Relaxed crystal structures

Ti2MoCu (P4/mmm), relaxed in r2SCAN:
{"group": "P4/mmm", "cell": {"a": 3.177, "c": 5.97}, "sites": [["Ti", "2g", 0, 0, 0.2443], ["Mo", "1c", 0.5, 0.5, 0], ["Cu", "1d", 0.5, 0.5, 0.5]]}

Ti2MoCu (Fm-3m), relaxed in r2SCAN:
{"group": "Fm-3m", "cell": {"a": 6.197}, "sites": [["Ti", "8c", 0.25, 0.25, 0.25], ["Mo", "4a", 0, 0, 0], ["Cu", "4b", 0.5, 0.5, 0.5]]}

Ti5Ni2Zn4 (Pbam), relaxed in r2SCAN:
{"group": "Pbam", "cell": {"a": 6.802, "b": 15.744, "c": 2.984}, "sites": [["Ti", "2a", 0, 0, 0], ["Ti", "4g", 0.1337, 0.4234, 0], ["Ti", "4g", 0.2441, 0.7187, 0], ["Ni", "4h", 0.0472, 0.3063, 0.5], ["Zn", "4h", 0.0652, 0.8496, 0.5], ["Zn", "4h", 0.2048, 0.5708, 0.5]]}

Ti5Ni2Zn4 (I4/mmm), relaxed in r2SCAN:
{"group": "I4/mmm", "cell": {"a": 2.804, "c": 40.552}, "sites": [["Ti", "2a", 0, 0, 0], ["Ti", "4e", 0, 0, 0.0961], ["Ti", "4e", 0, 0, 0.1803], ["Ni", "4e", 0, 0, 0.3619], ["Zn", "4e", 0, 0, 0.4523], ["Zn", "4e", 0, 0, 0.2714]]}

Ti2PdCu2 (P4/nmm), relaxed in r2SCAN:
{"group": "P4/nmm", "origin": 2, "cell": {"a": 3.188, "c": 13.959}, "sites": [["Ti", "2c", 0.25, 0.25, 0.0597], ["Ti", "2c", 0.25, 0.25, 0.6439], ["Pd", "2c", 0.25, 0.25, 0.26], ["Cu", "2c", 0.25, 0.25, 0.4571], ["Cu", "2c", 0.25, 0.25, 0.8436]]}

Ti2PdCu2 (Immm), relaxed in r2SCAN:
{"group": "Immm", "cell": {"a": 2.779, "b": 3.711, "c": 13.694}, "sites": [["Ti", "4i", 0, 0, 0.3925], ["Pd", "2a", 0, 0, 0], ["Cu", "4i", 0, 0, 0.2058]]}
